Relaxed structures: P4/mmm CoPt(100) on P42/nmc HfO2(100)

2 cells of CoPt(100) on 1 of HfO2(100), with [001] along [010]; the film is strained by −3.6% and −4.0% in the plane and +4.2% along its normal. The learned potential PET-MAD placed the film on the substrate, for up to three pairs of terminations. DFT then relaxed up to 6 Å on each side of the interface, with the rest of the substrate held and the rest of the film rigid, and the same atoms of each slab alone.

The slab of P42/nmc HfO2(100) alone (11 Hf and 22 O atoms), relaxed in r2SCAN+rVV10:
33
Lattice="3.5642 0 0 0 5.1523 0 0 0 32" pbc="T T F"
O 1.782 0.911 6.932
O 1.781 3.343 6.997
Hf 3.564 2.046 7.272
Hf 1.782 4.676 8.536
O 0.001 0.693 8.784
O 3.563 3.313 8.831
O 1.78 4.135 10.597
O 1.782 1.568 10.753
Hf 0.002 2.522 10.763
Hf 1.782 0 12.436
O 0 1.038 12.436
O 0 3.615 12.436
O 1.782 1.538 14.218
Hf 0 2.576 14.218
O 1.782 4.114 14.218
Hf 1.782 0 16
O 0 1.038 16
O 0 3.615 16
O 1.782 1.538 17.783
Hf 0 2.576 17.783
O 1.782 4.114 17.783
Hf 1.782 0 19.565
O 0 1.038 19.565
O 0 3.615 19.565
O 1.782 1.563 21.249
Hf 0.001 2.521 21.242
O 1.781 4.128 21.401
O 0 0.706 23.201
O 0 3.327 23.169
Hf 1.782 4.684 23.454
Hf 0 2.051 24.716
O 1.782 3.347 24.992
O 1.782 0.912 25.05

The strained slab of P4/mmm CoPt(100) alone (10 Co and 10 Pt atoms), relaxed in r2SCAN+rVV10:
20
Lattice="3.5642 0 0 0 5.1523 0 0 0 25.6" pbc="T T F"
Co 1.817 1.289 6.752
Co 1.817 3.865 6.752
Pt 0.035 0.017 7.959
Pt 0.035 2.593 7.959
Co 1.817 1.293 9.41
Co 1.817 3.869 9.41
Pt 0.035 0.003 10.752
Pt 0.035 2.58 10.752
Co 1.817 1.294 12.104
Co 1.817 3.87 12.104
Pt 0.035 0.006 13.496
Pt 0.035 2.582 13.496
Co 1.817 1.294 14.887
Co 1.817 3.87 14.887
Pt 0.035 0.006 16.278
Pt 0.035 2.582 16.278
Co 1.817 1.294 17.67
Co 1.817 3.87 17.67
Pt 0.035 0.006 19.061
Pt 0.035 2.582 19.061

The interface (10 Co, 11 Hf, 22 O and 10 Pt atoms), relaxed in r2SCAN+rVV10:
53
Lattice="3.5642 0 0 0 5.1523 0 0 0 46.08" pbc="T T F"
O 1.782 0.911 6.745
O 1.781 3.343 6.811
Hf 3.564 2.046 7.086
Hf 1.782 4.676 8.35
O 0.001 0.693 8.597
O 3.563 3.313 8.644
O 1.78 4.135 10.411
O 1.782 1.568 10.567
Hf 0.002 2.522 10.577
Hf 1.782 0 12.25
O 0 1.038 12.25
O 0 3.615 12.25
O 1.782 1.538 14.032
Hf 0 2.576 14.032
O 1.782 4.114 14.032
Hf 1.782 0 15.814
O 0 1.038 15.814
O 0 3.615 15.814
O 1.782 1.538 17.596
Hf 0 2.576 17.596
O 1.782 4.114 17.596
Hf 1.782 0 19.378
O 0 1.038 19.378
O 0 3.615 19.378
Hf 0.005 2.563 21.132
O 1.787 1.552 21.153
O 1.779 4.129 21.17
O 3.558 3.598 22.945
O 0.013 1.014 22.977
Hf 1.794 5.047 23.05
Hf 0.047 2.451 24.64
O 1.795 1.32 24.7
O 1.753 3.833 24.724
Pt 2.059 1.274 26.87
Pt 2.066 3.876 26.854
Co 0.278 2.577 28.193
Co 0.269 5.146 28.239
Pt 2.065 1.285 29.531
Pt 2.066 3.859 29.526
Co 0.284 2.574 30.927
Co 0.285 5.146 30.922
Pt 2.068 1.286 32.267
Pt 2.068 3.862 32.267
Co 0.285 2.574 33.658
Co 0.285 5.15 33.658
Pt 2.068 1.286 35.049
Pt 2.068 3.862 35.049
Co 0.285 2.574 36.441
Co 0.285 5.15 36.441
Pt 2.068 1.286 37.832
Pt 2.068 3.862 37.832
Co 0.285 2.574 39.223
Co 0.285 5.15 39.223

The strained slab of P4/mmm CoPt(100) alone (10 Co and 10 Pt atoms), relaxed in r2SCAN+rVV10:
20
Lattice="3.5642 0 0 0 5.1523 0 0 0 25.6" pbc="T T F"
Pt 2.099 1.283 6.649
Pt 2.099 3.859 6.649
Co 0.317 2.572 7.955
Co 0.317 5.148 7.955
Pt 2.099 1.284 9.383
Pt 2.099 3.86 9.383
Co 0.317 2.571 10.769
Co 0.317 5.148 10.769
Pt 2.099 1.284 12.104
Pt 2.099 3.86 12.104
Co 0.317 2.572 13.496
Co 0.317 5.148 13.496
Pt 2.099 1.284 14.887
Pt 2.099 3.86 14.887
Co 0.317 2.572 16.278
Co 0.317 5.148 16.278
Pt 2.099 1.284 17.67
Pt 2.099 3.86 17.67
Co 0.317 2.572 19.061
Co 0.317 5.148 19.061
